Relaxed structures: Pbcn V2C(010) on P63mc AlN(10-10)

2 cells of V2C(010) on 3 of AlN(10-10), with [001] along [0001]; the film is strained by +3.3% and −0.5% in the plane and −1.2% along its normal. The learned potential PET-MAD placed the film on the substrate, for up to three pairs of terminations. DFT then relaxed up to 6 Å on each side of the interface, with the rest of the substrate held and the rest of the film rigid, and the same atoms of each slab alone.

The strained slab of Pbcn V2C(010) alone (20 C and 40 V atoms), relaxed in r2SCAN+rVV10:
60
Lattice="0 4.9718 0 -9.3047 0 0 0 0 25.92" pbc="T T F"
C -8.995 2.776 6.606
C -4.346 2.774 6.607
V -8.014 1.198 6.782
V -3.359 1.199 6.782
V -5.323 4.354 6.782
V -0.676 4.351 6.778
C -6.67 0.29 7.933
C -2.016 0.29 7.933
V -5.518 1.935 8.045
V -0.863 1.933 8.044
V -7.827 3.621 8.045
V -3.172 3.621 8.043
V -7.835 1.134 9.38
V -3.184 1.133 9.378
V -5.505 4.421 9.38
V -0.851 4.42 9.38
C -6.671 2.778 9.466
C -2.018 2.777 9.465
C -8.996 0.292 10.819
C -4.344 0.292 10.819
V -5.515 1.918 10.88
V -0.863 1.918 10.879
V -7.824 3.638 10.881
V -3.171 3.638 10.88
V -7.846 1.148 12.219
V -3.194 1.148 12.219
V -5.495 4.408 12.219
V -0.842 4.408 12.219
C -8.995 2.778 12.277
C -4.343 2.778 12.277
C -6.67 0.291 13.643
C -2.017 0.291 13.643
V -5.516 1.923 13.703
V -0.864 1.923 13.703
V -7.82 3.631 13.705
V -3.168 3.631 13.705
V -7.83 1.152 15.03
V -3.178 1.152 15.03
V -5.508 4.4 15.033
V -0.856 4.4 15.033
C -6.668 2.775 15.108
C -2.016 2.775 15.108
C -8.998 0.289 16.444
C -4.345 0.289 16.444
V -5.502 1.911 16.523
V -0.85 1.911 16.523
V -7.843 3.64 16.514
V -3.19 3.64 16.514
V -7.84 1.125 17.876
V -3.188 1.125 17.876
V -5.491 4.416 17.882
V -0.839 4.416 17.882
C -8.989 2.772 17.971
C -4.336 2.772 17.971
V -5.707 1.911 19.139
V -1.055 1.911 19.139
V -7.598 3.621 19.127
V -2.945 3.621 19.127
C -6.665 0.288 19.324
C -2.013 0.288 19.324

The interface (42 Al, 20 C, 42 N and 40 V atoms), relaxed in r2SCAN+rVV10:
144
Lattice="0 4.9718 0 -9.3047 0 0 0 0 44.8" pbc="T T F"
N -6.205 3.088 6.691
N -3.103 3.088 6.691
N -0.002 3.088 6.691
Al -6.206 4.838 6.887
Al -3.104 4.838 6.887
Al -0.003 4.838 6.887
N -7.756 0.605 7.52
N -4.655 0.605 7.52
N -1.553 0.605 7.52
Al -7.755 2.504 7.457
Al -4.653 2.504 7.457
Al -1.552 2.504 7.457
N -7.755 3.065 9.33
N -4.654 3.065 9.33
N -1.552 3.065 9.33
Al -7.755 4.949 9.366
Al -4.654 4.949 9.366
Al -1.552 4.949 9.366
N -6.205 0.586 10.216
N -3.103 0.586 10.216
N -0.002 0.586 10.216
Al -6.204 2.49 10.213
Al -3.103 2.49 10.213
Al -0.001 2.49 10.213
N -6.203 3.066 12.011
N -3.102 3.066 12.011
N 0 3.066 12.011
Al -6.203 4.963 12.011
Al -3.102 4.963 12.011
Al 0 4.963 12.011
N -7.754 0.58 12.906
N -4.652 0.58 12.906
N -1.551 0.58 12.906
Al -7.754 2.478 12.906
Al -4.652 2.478 12.906
Al -1.551 2.478 12.906
N -7.754 3.066 14.697
N -4.652 3.066 14.697
N -1.551 3.066 14.697
Al -7.754 4.963 14.697
Al -4.652 4.963 14.697
Al -1.551 4.963 14.697
N -6.203 0.58 15.592
N -3.102 0.58 15.592
N 0 0.58 15.592
Al -6.203 2.478 15.592
Al -3.102 2.478 15.592
Al 0 2.478 15.592
N -6.203 3.066 17.383
N -3.102 3.066 17.383
N 0 3.066 17.383
Al -6.203 4.963 17.383
Al -3.102 4.963 17.383
Al 0 4.963 17.383
N -7.754 0.58 18.278
N -4.652 0.58 18.278
N -1.551 0.58 18.278
Al -7.754 2.478 18.278
Al -4.652 2.478 18.278
Al -1.551 2.478 18.278
N -1.541 3.063 20.047
Al -4.645 0.006 20.08
N -7.757 3.058 20.08
N -4.653 3.08 20.063
Al -7.763 4.959 20.078
Al -1.544 4.955 20.073
Al -3.087 2.491 20.933
N -0.005 0.548 20.998
N -6.21 0.6 20.97
N -3.085 0.599 20.974
Al -0.019 2.447 20.969
Al -6.194 2.497 20.966
N -0.044 2.989 22.75
N -3.057 3.123 22.674
Al -6.205 0.041 22.762
Al -3.072 0.038 22.784
N -6.189 3.114 22.778
Al -0.012 4.864 22.798
N -4.66 0.695 23.611
Al -7.758 2.414 23.592
Al -4.573 2.635 23.644
N -7.78 0.493 23.723
N -1.501 0.512 23.808
Al -1.629 2.447 23.773
C -3.4 2.735 25.394
V -9.19 1.115 25.497
C -8.03 2.771 25.493
V -7.031 4.434 25.478
V -4.539 0.994 25.556
V -2.164 4.452 25.571
V -4.586 3.593 26.733
V -6.794 1.867 26.777
V -2.205 1.892 26.783
V -0.021 3.615 26.755
C -3.369 0.231 26.927
C -8.071 0.263 26.885
C -5.708 2.753 28.249
V -9.192 1.12 28.3
V -4.531 1.138 28.331
C -1.065 2.731 28.264
V -2.237 4.342 28.337
V -6.887 4.362 28.307
V -6.891 1.879 29.643
V -9.178 3.604 29.632
V -4.537 3.608 29.642
C -1.048 0.249 29.703
C -5.715 0.254 29.694
V -2.233 1.864 29.651
V -9.19 1.105 31.134
V -4.537 1.105 31.134
C -8.039 2.737 31.071
C -3.387 2.737 31.071
V -6.886 4.368 31.131
V -2.234 4.368 31.131
C -8.038 0.252 32.54
C -3.386 0.252 32.54
V -6.886 1.883 32.479
V -2.233 1.883 32.479
V -9.187 3.589 32.481
V -4.535 3.589 32.481
C -5.713 2.735 33.903
C -1.06 2.735 33.903
V -9.203 1.118 33.955
V -4.55 1.118 33.955
V -6.876 4.354 33.955
V -2.223 4.354 33.955
C -5.713 0.249 35.335
C -1.061 0.249 35.335
V -6.901 1.857 35.286
V -2.249 1.857 35.286
V -9.178 3.613 35.287
V -4.526 3.613 35.287
C -8.038 2.733 36.732
C -3.386 2.733 36.732
V -9.285 1.138 36.823
V -4.633 1.138 36.823
V -6.79 4.327 36.823
V -2.137 4.327 36.823
V -6.887 1.762 37.986
V -2.235 1.762 37.986
V -9.195 3.707 37.979
V -4.542 3.707 37.979
C -8.035 0.246 38.169
C -3.383 0.246 38.169

The strained slab of Pbcn V2C(010) alone (20 C and 40 V atoms), relaxed in r2SCAN+rVV10:
60
Lattice="0 4.9718 0 -9.3047 0 0 0 0 25.92" pbc="T T F"
V -9.126 1.13 6.73
V -4.475 1.13 6.73
C -8.024 2.721 6.69
C -3.372 2.721 6.69
V -6.922 4.313 6.73
V -2.269 4.313 6.731
V -6.771 1.812 7.918
V -2.119 1.812 7.918
V -9.277 3.631 7.918
V -4.625 3.631 7.918
C -8.024 0.236 8.055
C -3.372 0.236 8.055
C -5.698 2.721 9.415
C -1.046 2.721 9.415
V -9.18 1.108 9.47
V -4.527 1.108 9.47
V -6.869 4.335 9.47
V -2.216 4.335 9.47
V -6.872 1.854 10.8
V -2.22 1.854 10.8
V -9.177 3.589 10.8
V -4.525 3.589 10.8
C -5.698 0.236 10.857
C -1.046 0.236 10.857
C -8.025 2.722 12.227
C -3.373 2.722 12.227
V -9.176 1.089 12.289
V -4.524 1.089 12.289
V -6.872 4.353 12.287
V -2.22 4.353 12.287
V -6.872 1.867 13.635
V -2.219 1.867 13.635
V -9.173 3.573 13.637
V -4.521 3.573 13.637
C -8.024 0.236 13.696
C -3.372 0.236 13.696
V -9.189 1.102 15.111
V -4.536 1.102 15.111
C -5.699 2.72 15.058
C -1.046 2.72 15.058
V -6.862 4.339 15.11
V -2.209 4.339 15.11
V -6.887 1.842 16.442
V -2.235 1.842 16.442
V -9.164 3.598 16.442
V -4.512 3.598 16.442
C -5.699 0.234 16.49
C -1.047 0.234 16.49
C -8.024 2.717 17.887
C -3.372 2.717 17.887
V -9.271 1.122 17.979
V -4.619 1.122 17.979
V -6.776 4.312 17.978
V -2.123 4.312 17.978
V -6.873 1.747 19.141
V -2.221 1.747 19.141
V -9.181 3.692 19.134
V -4.529 3.692 19.134
C -8.021 0.231 19.324
C -3.369 0.231 19.324
